Relaxed structures from a DFT study of a Ge dangling bond (backed by three O) near the interface of GeO2 on Ge(001)

They can include metastable forms and reference structures, such as a clean host or a free molecule. Learned potentials proposed many of the starting structures, and made any amorphous part.

A reaction's end (Ge124H8O64), relaxed in r2SCAN:
196
Lattice="11.3532 0 0 0 11.3532 0 0.4811 -0.3806 28.5721" pbc="T T T"
O 5.006 4.835 0.148
H 4.314 9.308 0.067
O 5.776 0.556 0.551
O 3.165 2.824 0.839
O 8.61 8.227 0.798
H 11.142 5.422 1.034
Ge 7.189 1.338 1.315
Ge 2.015 7.439 1.293
Ge 1.972 1.641 1.438
Ge 9.79 9.453 1.377
Ge 4.277 4.023 1.544
Ge 3.85 9.17 1.499
Ge 10.187 4.371 1.592
Ge 7.462 7.123 1.662
Ge 0.196 8.369 2.715
Ge 3.039 11.172 2.723
Ge 8.591 11.176 2.665
Ge 0.183 2.733 2.772
Ge 5.909 2.766 2.844
Ge 2.931 5.631 2.758
Ge 5.732 8.354 2.86
Ge 8.73 5.607 3.06
Ge 10.061 1.251 4.1
Ge 4.48 1.243 4.177
Ge 1.55 4.186 4.21
Ge 7.181 9.848 4.19
Ge 1.522 9.869 4.178
Ge 7.252 4.154 4.328
Ge 4.392 6.903 4.281
Ge 10.212 7.031 4.316
Ge 3.017 2.715 5.551
Ge 8.704 2.679 5.616
Ge 2.963 8.412 5.599
Ge 8.669 8.451 5.597
Ge 0.102 11.245 5.607
Ge 5.803 5.533 5.72
Ge 0.197 5.558 5.715
Ge 5.846 11.243 5.677
Ge 1.561 1.322 6.982
Ge 7.261 7.012 7.025
Ge 4.397 9.809 7.038
Ge 7.279 1.299 7.073
Ge 4.389 4.093 7.082
Ge 10.095 4.119 7.055
Ge 1.604 6.992 7.09
Ge 10.059 9.839 7.066
Ge 2.968 -0.103 8.41
Ge 8.66 5.569 8.425
Ge 8.669 -0.108 8.513
Ge 0.174 2.715 8.46
Ge 5.841 2.702 8.478
Ge 3.004 5.552 8.501
Ge 5.834 8.404 8.46
Ge 11.492 8.399 8.462
Ge 1.58 9.824 9.846
Ge 4.384 1.287 9.859
Ge 10.117 1.308 9.902
Ge 1.569 4.127 9.907
Ge 7.255 4.166 9.855
Ge 4.443 6.975 9.899
Ge 10.064 6.967 9.872
Ge 7.231 9.819 9.91
Ge 5.764 -0.126 11.294
Ge 11.54 -0.14 11.291
Ge 3.008 2.705 11.316
Ge 8.693 2.779 11.261
Ge 5.841 5.538 11.312
Ge 11.482 5.553 11.29
Ge 3.009 8.426 11.271
Ge 8.654 8.38 11.31
Ge 7.187 1.387 12.585
Ge 1.576 6.994 12.643
Ge 1.616 1.243 12.731
Ge 4.411 4.141 12.749
Ge 7.229 6.959 12.74
Ge 10.117 9.797 12.693
Ge 10.092 4.15 12.755
Ge 4.373 9.823 12.779
Ge 8.612 -0.044 13.891
Ge 11.558 2.673 14.092
Ge 2.951 5.591 14.092
Ge 11.572 8.368 14.131
Ge 5.837 2.713 14.159
Ge 8.673 5.59 14.175
Ge 5.772 8.357 14.156
Ge 2.982 -0.132 14.285
Ge 7.302 9.853 15.318
Ge 10.052 1.231 15.375
Ge 1.614 4.107 15.5
Ge 7.251 4.155 15.578
Ge 4.263 7.005 15.621
Ge 10.174 6.95 15.579
Ge 4.507 1.252 15.665
Ge 1.548 9.75 15.727
Ge 9.156 8.936 16.57
Ge 10.888 10.749 16.718
Ge 8.933 2.86 16.791
Ge 3.319 3.024 16.926
Ge 11.342 5.245 16.908
Ge 5.631 5.451 16.889
Ge 6.011 11.113 16.91
O 10.08 4.079 17.323
Ge 2.936 8.37 17.287
O 4.491 4.232 17.52
H 6.894 0.604 17.827
O 6.352 6.453 18.179
O 8.385 8.816 18.176
O 10.845 0.143 18.34
O 8.459 2.139 18.344
H 0.574 5.584 18.257
O 2.493 2.475 18.398
Ge 4.675 9.714 18.392
O 2.084 7.37 18.564
O 3.913 11.073 19.243
O 10.654 7.461 19.326
O 6.755 3.927 19.547
Ge 9.193 8.396 19.665
O 5.496 8.757 19.651
O 1.124 9.668 19.662
Ge 8.249 3.021 19.831
Ge 6.348 7.234 19.75
Ge 0.945 7.935 19.787
Ge 11.124 10.761 19.892
Ge 2.612 2.975 20.068
O 9.649 3.987 20.2
O 3.84 4.202 20.241
O 1.131 3.766 20.516
O 7.951 7.477 20.458
O 9.735 9.848 20.486
Ge 5.498 4.423 20.688
Ge 3.974 0.223 20.903
O 11.623 0.692 20.924
O 5.636 6.146 20.936
O 2.925 1.597 21.088
O 8.024 1.914 21.161
O 5.616 0.67 21.3
Ge 10.956 3.821 21.35
O 1.218 7.49 21.456
O 3.502 10.232 21.902
Ge 6.539 1.922 22.088
O 5.843 3.528 22.147
O 10.876 5.316 22.219
Ge 11.341 0.994 22.63
O 10.665 2.601 22.558
O 5.689 8.413 22.572
Ge 0.417 6.674 22.796
O 10.402 10.963 23.122
Ge 4.433 9.505 23.183
O 1.406 0.997 23.649
O 3.39 2.979 23.607
O 10.454 7.525 23.644
O 6.885 1.588 23.743
O 7.703 6.401 23.689
Ge 6.121 7.175 23.762
O 1.709 6.249 23.901
O 4.677 6.148 23.956
H 4.012 3.546 24.08
O 3.235 8.632 24.112
O 5.059 10.816 24.155
O 7.966 10.369 24.403
Ge 3.193 6.94 24.547
Ge 6.61 0.108 24.604
Ge 2.133 2.28 24.583
Ge 9.227 6.679 24.609
Ge 9.603 10.965 24.677
O 0.94 3.515 24.895
O 9.608 1.305 25.049
O 9.989 5.194 25.145
O 6.056 8.235 25.172
H 5.782 3.497 25.508
H 9.869 1.645 25.922
H 5.358 4 25.856
O 10.248 9.899 25.87
O 2.868 1.586 26.014
Ge 11.228 4.307 26.003
O 8.735 7.59 26.033
O 6.527 0.608 26.277
O 3.104 6.698 26.284
O 1.631 10.329 26.366
Ge 7.097 7.979 26.535
O 0.51 7.798 26.82
O 10.428 3.013 26.909
Ge 11.551 9.508 26.934
Ge 2.683 0.194 27.035
O 0.833 5.153 27.208
O 6.383 6.572 27.276
Ge 1.735 6.665 27.407
O 4.208 10.753 27.384
O 6.908 9.409 27.524
Ge 5.952 10.901 27.526
O 8.12 4.336 27.692
Ge 9.353 3.236 28.299
O 1.819 0.653 28.485
Ge 6.95 5.409 28.459
O 8.625 1.643 28.555
O 11.021 9.883 28.56

A reaction's end (Ge124H8O64), relaxed in r2SCAN:
196
Lattice="11.3532 0 0 0 11.3532 0 0.4811 -0.3806 28.5721" pbc="T T T"
O 8.147 2.231 0.1
O 5.049 4.795 0.113
H 4.3 9.301 0.061
O 5.878 0.593 0.569
O 3.158 2.844 0.831
O 8.582 8.242 0.807
H 11.217 5.54 1.132
Ge 2.038 7.44 1.285
Ge 9.795 9.448 1.335
Ge 7.219 1.412 1.39
Ge 1.957 1.671 1.438
Ge 4.289 4.033 1.52
Ge 3.843 9.191 1.492
Ge 10.242 4.456 1.585
Ge 7.425 7.142 1.659
Ge 0.212 8.382 2.683
Ge 3.034 11.196 2.71
Ge 8.639 11.204 2.655
Ge 0.191 2.78 2.773
Ge 2.959 5.648 2.751
Ge 5.889 2.797 2.881
Ge 5.723 8.392 2.862
Ge 8.717 5.629 3.042
Ge 10.083 1.284 4.102
Ge 4.467 1.257 4.184
Ge 1.569 4.216 4.208
Ge 1.523 9.891 4.164
Ge 7.197 9.882 4.172
Ge 7.258 4.181 4.337
Ge 4.404 6.927 4.283
Ge 10.202 7.061 4.291
Ge 3.018 2.736 5.558
Ge 8.71 2.7 5.614
Ge 2.963 8.431 5.59
Ge 8.674 8.482 5.588
Ge 0.115 11.269 5.604
Ge 0.201 5.593 5.694
Ge 5.813 5.562 5.725
Ge 5.856 11.264 5.668
Ge 1.57 1.34 6.985
Ge 10.107 4.144 7.042
Ge 7.274 7.039 7.023
Ge 4.407 9.826 7.026
Ge 7.285 1.319 7.069
Ge 4.399 4.114 7.08
Ge 1.606 7.016 7.083
Ge 10.067 9.864 7.059
Ge 2.982 -0.087 8.404
Ge 8.672 5.589 8.417
Ge 8.675 -0.089 8.508
Ge 0.18 2.736 8.453
Ge 5.849 2.721 8.475
Ge 3.008 5.572 8.493
Ge 0.144 8.421 8.457
Ge 5.841 8.423 8.455
Ge 7.267 4.184 9.848
Ge 1.591 9.841 9.839
Ge 4.395 1.303 9.854
Ge 10.125 1.327 9.896
Ge 1.578 4.144 9.902
Ge 4.451 6.992 9.891
Ge 10.075 6.985 9.867
Ge 7.239 9.836 9.905
Ge 0.198 -0.123 11.282
Ge 5.773 -0.112 11.291
Ge 3.018 2.72 11.308
Ge 8.701 2.795 11.255
Ge 5.85 5.553 11.304
Ge 11.492 5.569 11.286
Ge 3.018 8.44 11.266
Ge 8.662 8.395 11.303
Ge 7.198 1.399 12.579
Ge 1.588 7.006 12.639
Ge 1.628 1.257 12.723
Ge 4.422 4.152 12.741
Ge 10.102 4.163 12.749
Ge 7.238 6.972 12.733
Ge 10.13 9.809 12.682
Ge 4.382 9.835 12.775
Ge 8.624 -0.035 13.88
Ge 11.569 2.685 14.083
Ge 2.963 5.6 14.086
Ge 11.583 8.381 14.123
Ge 5.846 2.721 14.152
Ge 8.68 5.602 14.168
Ge 5.781 8.366 14.151
Ge 2.992 -0.119 14.28
Ge 7.317 9.86 15.308
Ge 10.065 1.239 15.362
Ge 1.628 4.113 15.494
Ge 7.259 4.163 15.569
Ge 4.273 7.011 15.619
Ge 10.187 6.959 15.568
Ge 4.52 1.259 15.663
Ge 1.558 9.763 15.723
Ge 9.166 8.938 16.564
Ge 10.892 10.755 16.709
Ge 8.947 2.869 16.773
Ge 3.329 3.028 16.926
Ge 11.356 5.254 16.898
Ge 5.638 5.451 16.887
Ge 6.029 11.116 16.902
O 10.094 4.087 17.309
Ge 2.947 8.382 17.28
O 4.491 4.244 17.526
H 6.91 0.606 17.821
H 0.585 5.6 18.247
O 6.373 6.434 18.179
O 8.397 8.807 18.169
O 10.827 0.148 18.329
O 8.473 2.139 18.321
O 2.5 2.474 18.393
Ge 4.699 9.707 18.381
O 2.094 7.396 18.565
O 3.95 11.075 19.227
O 10.672 7.467 19.328
O 6.761 3.899 19.544
O 5.503 8.734 19.641
Ge 9.198 8.384 19.662
O 1.116 9.698 19.665
Ge 8.265 3.008 19.814
Ge 6.356 7.211 19.752
Ge 0.958 7.962 19.79
Ge 11.096 10.77 19.884
Ge 2.614 2.95 20.071
O 9.659 3.985 20.178
O 3.86 4.153 20.275
O 1.142 3.758 20.512
O 7.96 7.457 20.451
O 9.723 9.84 20.486
Ge 5.521 4.387 20.703
Ge 3.984 0.209 20.893
O 11.544 0.714 20.922
O 5.653 6.114 20.938
O 2.889 1.548 21.068
O 8.054 1.888 21.134
O 5.62 0.673 21.299
Ge 10.962 3.846 21.336
O 1.248 7.52 21.457
O 3.519 10.198 21.866
Ge 6.586 1.889 22.089
O 5.891 3.499 22.165
O 10.884 5.362 22.161
O 5.703 8.375 22.528
Ge 11.232 1.011 22.619
O 10.665 2.665 22.579
Ge 0.434 6.694 22.784
Ge 4.451 9.469 23.144
O 10.108 -0.171 23.161
O 3.392 2.818 23.6
O 10.468 7.551 23.612
O 1.288 0.936 23.663
O 7.001 1.512 23.721
O 7.733 6.399 23.702
Ge 6.138 7.147 23.729
O 4.695 6.113 23.936
O 1.722 6.234 23.884
H 3.92 3.507 24.02
O 3.251 8.603 24.077
O 5.069 10.797 24.097
Ge 3.214 6.916 24.528
Ge 6.601 0.072 24.618
Ge 2.084 2.196 24.569
Ge 9.256 6.736 24.613
O 7.981 10.356 24.595
Ge 9.583 -0.267 24.871
O 0.966 3.507 24.86
O 6.041 8.232 25.116
O 10.057 5.27 25.153
H 9.703 1.162 25.352
O 10.656 9.848 25.492
O 2.777 1.481 26.006
Ge 11.264 4.305 25.978
O 8.734 7.686 26.013
O 6.38 0.671 26.247
O 3.128 6.684 26.265
Ge 7.062 7.997 26.495
O 1.853 10.071 26.603
O 10.396 3.032 26.835
O 0.479 7.672 26.846
Ge 11.619 9.397 26.842
Ge 2.69 0.155 27.117
O 8.803 -0.275 27.179
O 0.914 5.068 27.21
O 6.38 6.553 27.198
Ge 1.775 6.603 27.404
H 8.838 0.64 27.519
O 6.705 9.332 27.555
O 4.241 10.889 27.6
Ge 5.997 10.947 27.554
O 8.183 4.458 27.656
H 9.467 10.598 27.709
Ge 9.428 3.383 28.265
Ge 6.943 5.445 28.427
O 10.845 9.829 28.385
O 1.752 0.691 28.503

A reaction's end (Ge124H8O64), relaxed in r2SCAN:
196
Lattice="11.3532 0 0 0 11.3532 0 0.4811 -0.3806 28.5721" pbc="T T T"
O 5.014 4.838 0.143
H 4.321 9.316 0.065
O 5.782 0.561 0.547
O 3.172 2.83 0.835
O 8.617 8.232 0.795
H 11.149 5.428 1.03
Ge 7.195 1.343 1.311
Ge 2.022 7.445 1.29
Ge 1.978 1.647 1.435
Ge 9.797 9.459 1.374
Ge 4.284 4.028 1.539
Ge 3.856 9.176 1.497
Ge 10.194 4.376 1.589
Ge 7.468 7.129 1.658
Ge 0.202 8.374 2.712
Ge 3.045 11.178 2.719
Ge 8.597 11.182 2.661
Ge 0.19 2.739 2.769
Ge 5.916 2.772 2.84
Ge 2.938 5.637 2.754
Ge 5.739 8.36 2.857
Ge 8.737 5.612 3.056
Ge 10.068 1.257 4.097
Ge 4.487 1.248 4.173
Ge 1.557 4.191 4.206
Ge 1.529 9.875 4.174
Ge 7.188 9.854 4.187
Ge 7.259 4.159 4.324
Ge 4.399 6.908 4.278
Ge 10.219 7.035 4.312
Ge 3.024 2.72 5.548
Ge 8.711 2.684 5.612
Ge 2.97 8.417 5.596
Ge 8.676 8.456 5.593
Ge 0.109 11.25 5.603
Ge 5.81 5.538 5.716
Ge 0.205 5.563 5.711
Ge 5.853 11.248 5.674
Ge 1.568 1.327 6.979
Ge 7.268 7.017 7.022
Ge 4.404 9.814 7.035
Ge 7.287 1.304 7.069
Ge 4.397 4.098 7.079
Ge 10.102 4.124 7.051
Ge 1.611 6.997 7.086
Ge 10.067 9.844 7.063
Ge 2.975 -0.099 8.406
Ge 8.667 5.573 8.421
Ge 8.677 -0.104 8.509
Ge 0.181 2.72 8.456
Ge 5.848 2.707 8.474
Ge 3.011 5.557 8.497
Ge 0.146 8.403 8.459
Ge 5.841 8.408 8.456
Ge 1.587 9.828 9.842
Ge 4.391 1.291 9.855
Ge 10.125 1.312 9.899
Ge 1.577 4.131 9.903
Ge 7.262 4.171 9.851
Ge 4.451 6.98 9.895
Ge 10.072 6.972 9.869
Ge 7.238 9.823 9.906
Ge 0.195 -0.136 11.287
Ge 5.772 -0.122 11.291
Ge 3.015 2.709 11.312
Ge 8.7 2.784 11.257
Ge 5.849 5.542 11.308
Ge 11.49 5.557 11.286
Ge 3.017 8.43 11.267
Ge 8.661 8.385 11.306
Ge 7.195 1.392 12.581
Ge 1.583 6.999 12.639
Ge 1.624 1.247 12.727
Ge 4.418 4.145 12.745
Ge 7.237 6.963 12.736
Ge 10.125 9.801 12.69
Ge 10.1 4.154 12.751
Ge 4.381 9.827 12.775
Ge 8.62 -0.04 13.887
Ge 11.566 2.677 14.088
Ge 2.959 5.595 14.088
Ge 11.58 8.372 14.127
Ge 5.845 2.717 14.155
Ge 8.681 5.594 14.171
Ge 5.78 8.361 14.152
Ge 2.99 -0.128 14.281
Ge 7.31 9.858 15.315
Ge 10.06 1.235 15.371
Ge 1.622 4.111 15.496
Ge 7.259 4.159 15.574
Ge 4.271 7.009 15.617
Ge 10.182 6.955 15.575
Ge 4.514 1.256 15.661
Ge 1.556 9.755 15.724
Ge 9.164 8.941 16.567
Ge 10.896 10.754 16.715
Ge 8.94 2.864 16.786
Ge 3.327 3.028 16.922
Ge 11.35 5.248 16.904
Ge 5.639 5.456 16.885
Ge 6.018 11.117 16.906
O 10.088 4.082 17.319
Ge 2.944 8.373 17.283
O 4.5 4.236 17.515
H 6.901 0.608 17.823
O 6.36 6.457 18.175
O 8.394 8.822 18.173
O 10.853 0.147 18.338
O 8.466 2.143 18.34
H 0.582 5.587 18.254
O 2.501 2.479 18.393
Ge 4.682 9.718 18.388
O 2.092 7.372 18.559
O 3.919 11.077 19.239
O 10.662 7.464 19.321
O 6.763 3.932 19.542
O 5.503 8.762 19.648
Ge 6.356 7.238 19.747
Ge 9.201 8.401 19.662
O 1.133 9.67 19.656
Ge 8.256 3.026 19.826
Ge 0.953 7.937 19.782
Ge 11.134 10.763 19.889
Ge 2.62 2.98 20.064
O 9.657 3.991 20.195
O 3.846 4.208 20.236
O 1.139 3.77 20.511
O 7.958 7.482 20.454
O 9.745 9.851 20.484
Ge 5.505 4.428 20.683
Ge 3.981 0.227 20.899
O 11.637 0.692 20.922
O 5.644 6.15 20.933
O 2.936 1.604 21.085
O 8.031 1.918 21.156
O 5.625 0.671 21.294
Ge 10.963 3.824 21.346
O 1.226 7.493 21.452
O 3.507 10.237 21.898
Ge 6.546 1.925 22.082
O 5.849 3.531 22.141
O 10.883 5.319 22.216
Ge 11.353 0.998 22.627
O 10.673 2.603 22.553
O 5.695 8.418 22.568
Ge 0.424 6.678 22.792
O 10.412 10.969 23.123
Ge 4.439 9.509 23.178
O 1.417 1.004 23.646
O 3.398 2.99 23.607
O 10.46 7.529 23.639
O 6.89 1.592 23.737
O 7.71 6.406 23.685
Ge 6.128 7.18 23.757
O 1.715 6.253 23.898
O 4.684 6.152 23.953
H 4.028 3.546 24.084
O 3.241 8.636 24.108
O 5.065 10.82 24.15
O 7.973 10.374 24.396
Ge 3.2 6.944 24.544
Ge 6.617 0.112 24.599
Ge 2.142 2.288 24.581
Ge 9.234 6.684 24.604
Ge 9.608 10.972 24.675
O 0.945 3.519 24.892
O 9.601 1.311 25.05
O 9.996 5.199 25.141
O 6.063 8.24 25.167
H 5.834 3.498 25.477
H 5.407 3.995 25.831
H 9.876 1.651 25.918
O 10.252 9.907 25.87
O 2.876 1.593 26.012
Ge 11.235 4.312 26
O 8.742 7.596 26.028
O 6.533 0.612 26.272
O 3.111 6.704 26.28
O 1.637 10.337 26.361
Ge 7.104 7.984 26.531
O 0.516 7.805 26.815
O 10.436 3.019 26.905
Ge 11.558 9.515 26.93
Ge 2.689 0.2 27.032
O 0.84 5.16 27.203
O 6.39 6.577 27.27
Ge 1.741 6.672 27.403
O 4.214 10.758 27.381
O 6.914 9.414 27.52
Ge 5.958 10.905 27.521
O 8.129 4.343 27.687
Ge 9.36 3.241 28.295
O 1.825 0.659 28.482
Ge 6.957 5.415 28.455
O 8.63 1.65 28.551
O 11.029 9.888 28.558

A reaction's end (Ge124H8O64), relaxed in HSE06:
196
Lattice="11.3532 0 0 0 11.3532 0 0.4811 -0.3806 28.5721" pbc="T T T"
O 1.314 0.95 0.01
O 4.993 4.823 0.109
H 4.342 9.321 0.082
O 5.801 0.58 0.555
O 8.56 8.226 0.835
O 3.146 2.824 0.851
H 11.164 5.436 1.036
Ge 7.205 1.357 1.326
Ge 2.027 7.429 1.28
Ge 9.75 9.466 1.33
Ge 1.972 1.639 1.481
Ge 4.267 4.025 1.526
Ge 10.195 4.368 1.544
Ge 3.856 9.172 1.507
Ge 7.444 7.106 1.698
Ge 0.194 8.391 2.659
Ge 3.055 11.176 2.745
Ge 8.597 11.184 2.666
Ge 0.178 2.749 2.774
Ge 5.909 2.781 2.837
Ge 2.937 5.64 2.756
Ge 5.725 8.355 2.881
Ge 8.748 5.588 3.047
Ge 10.066 1.26 4.099
Ge 4.493 1.256 4.182
Ge 1.552 4.197 4.206
Ge 1.515 9.869 4.163
Ge 7.183 9.858 4.189
Ge 7.256 4.16 4.326
Ge 4.388 6.904 4.292
Ge 10.221 7.047 4.279
Ge 3.021 2.726 5.545
Ge 8.706 2.683 5.611
Ge 2.954 8.418 5.593
Ge 8.678 8.456 5.579
Ge 0.107 11.251 5.599
Ge 5.811 5.54 5.72
Ge 0.203 5.583 5.697
Ge 5.856 11.255 5.679
Ge 1.567 1.33 6.972
Ge 10.101 4.136 7.036
Ge 7.271 7.024 7.015
Ge 4.397 9.818 7.025
Ge 7.288 1.308 7.074
Ge 4.395 4.099 7.078
Ge 1.606 7.002 7.089
Ge 10.064 9.844 7.056
Ge 2.974 -0.093 8.401
Ge 0.18 2.729 8.443
Ge 8.669 5.581 8.414
Ge 5.84 8.415 8.445
Ge 8.678 -0.102 8.506
Ge 5.847 2.711 8.473
Ge 3.01 5.561 8.492
Ge 0.141 8.409 8.457
Ge 7.262 4.178 9.844
Ge 1.586 9.835 9.836
Ge 4.389 1.296 9.852
Ge 10.127 1.321 9.888
Ge 1.575 4.137 9.897
Ge 4.45 6.987 9.885
Ge 10.07 6.978 9.866
Ge 7.236 9.828 9.9
Ge 8.703 2.791 11.247
Ge 0.195 -0.126 11.279
Ge 5.771 -0.117 11.285
Ge 3.014 2.717 11.306
Ge 5.848 5.551 11.298
Ge 11.491 5.566 11.281
Ge 3.019 8.438 11.258
Ge 8.66 8.394 11.3
Ge 7.199 1.397 12.569
Ge 1.588 7.008 12.633
Ge 1.625 1.254 12.719
Ge 4.419 4.155 12.736
Ge 10.102 4.161 12.742
Ge 7.233 6.973 12.725
Ge 10.127 9.811 12.682
Ge 4.379 9.834 12.769
Ge 8.622 -0.032 13.881
Ge 5.847 2.722 14.137
Ge 11.569 2.686 14.079
Ge 2.963 5.607 14.083
Ge 5.78 8.369 14.145
Ge 11.586 8.388 14.117
Ge 8.678 5.605 14.153
Ge 2.989 -0.119 14.272
Ge 7.31 9.866 15.307
Ge 10.059 1.251 15.363
Ge 1.625 4.117 15.487
Ge 10.182 6.968 15.548
Ge 4.518 1.264 15.643
Ge 7.255 4.17 15.55
Ge 4.272 7.025 15.615
Ge 1.554 9.772 15.721
Ge 9.172 8.951 16.553
Ge 10.891 10.771 16.713
Ge 8.939 2.887 16.767
Ge 6.02 -0.224 16.898
Ge 3.334 3.031 16.907
Ge 11.348 5.266 16.877
Ge 5.64 5.458 16.871
O 10.087 4.103 17.282
Ge 2.95 8.398 17.278
O 4.498 4.244 17.486
H 6.91 0.628 17.801
H 0.585 5.631 18.218
O 6.385 6.425 18.163
O 8.428 8.822 18.163
O 10.825 0.14 18.344
O 8.451 2.167 18.31
O 2.546 2.462 18.384
Ge 4.698 9.725 18.39
O 2.096 7.413 18.555
O 10.683 7.48 19.323
O 3.968 11.075 19.27
O 6.763 3.919 19.563
O 5.517 8.726 19.607
O 1.114 9.7 19.647
Ge 6.367 7.21 19.727
Ge 9.21 8.389 19.655
Ge 8.257 3.023 19.809
Ge 0.964 7.97 19.78
Ge 11.104 10.767 19.895
Ge 2.638 2.967 20.049
O 9.658 3.985 20.159
O 3.874 4.17 20.258
O 7.967 7.46 20.422
O 1.142 3.744 20.452
O 9.741 9.831 20.493
Ge 5.523 4.41 20.714
Ge 3.996 0.231 20.923
O 5.654 6.135 20.916
O 11.578 0.666 20.967
O 2.935 1.596 21.077
O 8.046 1.905 21.127
Ge 10.978 3.872 21.289
O 5.625 0.678 21.353
O 1.234 7.556 21.451
O 3.521 10.241 21.912
Ge 6.595 1.911 22.097
O 10.916 5.386 22.101
O 5.902 3.51 22.157
O 10.696 2.696 22.53
Ge 11.3 1.071 22.638
O 5.705 8.422 22.591
Ge 0.43 6.713 22.768
Ge 4.434 9.492 23.186
O 10.138 -0.04 23.256
O 1.362 1.004 23.648
O 10.45 7.529 23.602
O 7.008 1.515 23.728
O 7.714 6.428 23.695
O 3.492 2.916 23.837
Ge 6.124 7.172 23.768
O 4.678 6.164 23.934
O 1.709 6.266 23.869
O 3.244 8.619 24.109
O 5.066 10.802 24.155
H 4.159 3.219 24.494
Ge 3.196 6.924 24.531
Ge 6.598 0.086 24.624
Ge 2.119 2.24 24.628
Ge 9.239 6.713 24.598
O 7.967 10.365 24.621
Ge 9.574 -0.293 24.89
O 0.912 3.479 24.861
O 10.033 5.249 25.129
O 6.044 8.209 25.185
O 10.502 9.769 25.58
H 9.557 0.967 25.732
O 5.309 3.527 25.784
H 5.821 2.738 25.992
Ge 11.227 4.291 25.973
O 8.732 7.617 26.022
O 2.674 1.506 26.111
O 6.427 0.684 26.269
O 3.075 6.695 26.265
Ge 7.103 8.009 26.534
O 1.714 10.123 26.546
H 5.044 3.879 26.64
O 10.359 3.017 26.812
Ge 11.523 9.412 26.917
O 11.796 7.699 26.966
Ge 2.636 0.114 27.124
O 0.878 5.075 27.184
O 6.409 6.635 27.342
Ge 1.74 6.599 27.413
O 4.213 10.785 27.444
O 6.912 9.472 27.472
Ge 5.944 10.943 27.539
O 8.101 4.338 27.709
Ge 9.36 3.23 28.237
O 10.787 9.893 28.429
Ge 6.946 5.416 28.473
O 8.622 1.662 28.563
